Relaxed surfaces of NiMn3O12H8 (P-1)

Miller indices refer to the conventional cell with roughly a = 5.7 Å, b = 4.9 Å, c = 8.2 Å, alpha = 86.5°, beta = 88.3°, gamma = 90.0°. A slab's termination, or an adsorbate's site, needn't be the most stable one. Unless it was free, the lattice is the bulk crystal's, which may come from another functional.

A (001) slab (32 H, 12 Mn, 4 Ni and 48 O atoms), relaxed in r2SCAN+rVV10 with the first 48 atoms held:
96
Lattice="4.8735 0 0 0.0123 11.2855 0 0 0 28.6667" pbc="T T F"
O 1.604 0.003 11.329
O 4.069 1.396 11.325
O 1.631 2.819 11.322
O 4.08 4.248 11.323
O 1.61 5.646 11.329
O 4.076 7.039 11.325
O 1.637 8.462 11.322
O 4.086 9.891 11.323
Ni 0 0 12.279
Mn 2.437 1.402 12.286
Mn 0.003 2.821 12.279
Mn 2.443 4.241 12.272
Ni 0.006 5.643 12.279
Mn 2.443 7.044 12.286
Mn 0.009 8.464 12.279
Mn 2.449 9.884 12.272
O 0.799 1.394 13.235
O 3.249 2.824 13.236
O 0.81 4.247 13.233
O 3.276 5.639 13.229
O 0.806 7.037 13.235
O 3.255 8.466 13.236
O 0.816 9.89 13.233
O 3.282 11.282 13.229
H 2.673 3.239 15.43
H 2.679 8.882 15.43
H 2.465 0.333 15.481
H 2.471 5.975 15.481
O 2.429 1.262 15.767
O 2.436 6.905 15.767
O 2.669 4.104 15.869
O 2.675 9.747 15.869
H 1.545 1.378 16.179
H 1.551 7.021 16.179
H 3.559 4.192 16.282
H 3.565 9.835 16.282
H 3.963 1.53 16.567
H 3.969 7.173 16.567
H 1.103 4.345 16.67
H 1.109 9.987 16.67
O 4.853 1.618 16.98
O 4.859 7.261 16.98
O 0.219 4.461 17.081
O 0.225 10.103 17.081
H 4.848 2.484 17.418
H 0.183 5.39 17.367
H 4.855 8.126 17.418
H 0.189 11.033 17.367
H 4.63 0.358 7.048
H 4.824 3.207 7.05
H 4.636 6 7.048
H 4.83 8.85 7.05
O 4.589 1.274 7.369
O 4.86 4.102 7.424
O 4.595 6.917 7.369
O 4.866 9.745 7.424
H 3.718 1.35 7.814
H 3.724 6.993 7.814
H 0.86 4.16 7.87
H 0.866 9.802 7.87
H 1.262 1.478 8.234
H 1.268 7.12 8.234
H 3.295 4.304 8.309
H 3.301 9.947 8.309
O 2.143 1.545 8.667
O 2.417 4.383 8.741
O 2.149 7.188 8.667
O 2.423 10.026 8.741
H 2.364 5.304 9.049
H 2.37 10.947 9.049
H 2.155 2.422 9.082
H 2.161 8.065 9.082
O 4.232 0.08 19.624
O 1.828 1.475 19.621
O 4.259 2.898 19.617
O 1.838 4.328 19.622
O 4.238 5.723 19.624
O 1.834 7.117 19.621
O 4.266 8.541 19.617
O 1.844 9.971 19.622
Ni 2.63 0.079 20.578
Mn 0.194 1.48 20.577
Mn 2.632 2.9 20.578
Mn 0.199 4.319 20.57
Ni 2.637 5.722 20.578
Mn 0.2 7.123 20.577
Mn 2.638 8.542 20.578
Mn 0.205 9.962 20.57
O 1.022 0.077 21.527
O 3.435 1.474 21.53
O 1.003 2.9 21.535
O 3.44 4.326 21.527
O 1.029 5.719 21.527
O 3.442 7.117 21.53
O 1.009 8.543 21.535
O 3.446 9.969 21.527

A (001) slab (48 H, 18 Mn, 6 Ni and 72 O atoms), relaxed in r2SCAN+rVV10 with the first 48 atoms held:
144
Lattice="4.8735 0 0 0.0123 11.2855 0 0 0 36.957" pbc="T T F"
H 2.673 3.239 15.43
H 2.679 8.882 15.43
H 2.465 0.333 15.481
H 2.471 5.975 15.481
O 2.429 1.262 15.767
O 2.436 6.905 15.767
O 2.669 4.104 15.869
O 2.675 9.747 15.869
H 1.545 1.378 16.179
H 1.551 7.021 16.179
H 3.559 4.192 16.282
H 3.565 9.835 16.282
H 3.963 1.53 16.567
H 3.969 7.173 16.567
H 1.103 4.345 16.67
H 1.109 9.987 16.67
O 4.853 1.618 16.98
O 4.859 7.261 16.98
O 0.219 4.461 17.081
O 0.225 10.103 17.081
H 4.848 2.484 17.418
H 0.183 5.39 17.367
H 4.855 8.126 17.418
H 0.189 11.033 17.367
O 4.246 0.083 19.619
O 1.838 1.476 19.615
O 4.272 2.899 19.612
O 1.849 4.328 19.613
O 4.252 5.726 19.619
O 1.844 7.119 19.615
O 4.279 8.542 19.612
O 1.855 9.971 19.613
Ni 2.642 0.08 20.569
Mn 0.205 1.482 20.576
Mn 2.645 2.902 20.569
Mn 0.211 4.321 20.562
Ni 2.648 5.723 20.569
Mn 0.211 7.124 20.576
Mn 2.651 8.544 20.569
Mn 0.217 9.964 20.562
O 1.038 0.077 21.52
O 3.441 1.475 21.525
O 1.018 2.904 21.527
O 3.452 4.327 21.524
O 1.044 5.72 21.52
O 3.448 7.117 21.525
O 1.024 8.547 21.527
O 3.458 9.97 21.524
H 4.63 0.358 7.048
H 4.824 3.207 7.05
H 4.636 6 7.048
H 4.83 8.85 7.05
O 4.589 1.274 7.369
O 4.86 4.102 7.424
O 4.595 6.917 7.369
O 4.866 9.745 7.424
H 3.718 1.35 7.814
H 3.724 6.993 7.814
H 0.86 4.16 7.87
H 0.866 9.802 7.87
H 1.262 1.478 8.234
H 1.268 7.12 8.234
H 3.295 4.304 8.309
H 3.301 9.947 8.309
O 2.143 1.545 8.667
O 2.417 4.383 8.741
O 2.149 7.188 8.667
O 2.423 10.026 8.741
H 2.364 5.304 9.049
H 2.37 10.947 9.049
H 2.155 2.422 9.082
H 2.161 8.065 9.082
O 1.604 0.003 11.329
O 4.069 1.396 11.325
O 1.631 2.819 11.322
O 4.08 4.248 11.323
O 1.61 5.646 11.329
O 4.076 7.039 11.325
O 1.637 8.462 11.322
O 4.086 9.891 11.323
Ni 0 0 12.279
Mn 2.437 1.402 12.286
Mn 0.003 2.821 12.279
Mn 2.443 4.241 12.272
Ni 0.006 5.643 12.279
Mn 2.443 7.044 12.286
Mn 0.009 8.464 12.279
Mn 2.449 9.884 12.272
O 0.799 1.394 13.235
O 3.249 2.824 13.236
O 0.81 4.247 13.233
O 3.276 5.639 13.229
O 0.806 7.037 13.235
O 3.255 8.466 13.236
O 0.816 9.89 13.233
O 3.282 11.282 13.229
H 0.441 3.319 23.72
H 0.448 8.962 23.72
H 0.233 0.413 23.771
H 0.24 6.056 23.771
O 0.198 1.342 24.058
O 0.204 6.985 24.058
O 0.437 4.185 24.159
O 0.443 9.827 24.159
H 4.187 1.458 24.469
H 4.193 7.101 24.469
H 1.327 4.273 24.572
H 1.333 9.915 24.572
H 1.731 1.611 24.857
H 1.737 7.253 24.857
H 3.745 4.425 24.96
H 3.751 10.068 24.96
O 2.621 1.699 25.27
O 2.627 7.341 25.27
O 2.86 4.541 25.371
O 2.867 10.184 25.371
H 2.617 2.564 25.708
H 2.825 5.47 25.657
H 2.623 8.207 25.708
H 2.831 11.113 25.657
O 2 0.16 27.914
O 4.47 1.555 27.911
O 2.028 2.979 27.907
O 4.48 4.409 27.913
O 2.006 5.803 27.914
O 4.476 7.198 27.911
O 2.034 8.621 27.907
O 4.486 10.051 27.913
Ni 0.399 0.159 28.868
Mn 2.836 1.561 28.867
Mn 0.401 2.98 28.868
Mn 2.841 4.399 28.86
Ni 0.405 5.802 28.868
Mn 2.842 7.203 28.867
Mn 0.407 8.623 28.868
Mn 2.847 10.042 28.86
O 3.664 0.157 29.818
O 1.204 1.555 29.821
O 3.645 2.981 29.825
O 1.208 4.406 29.818
O 3.67 5.799 29.818
O 1.21 7.197 29.821
O 3.651 8.623 29.825
O 1.214 10.049 29.818
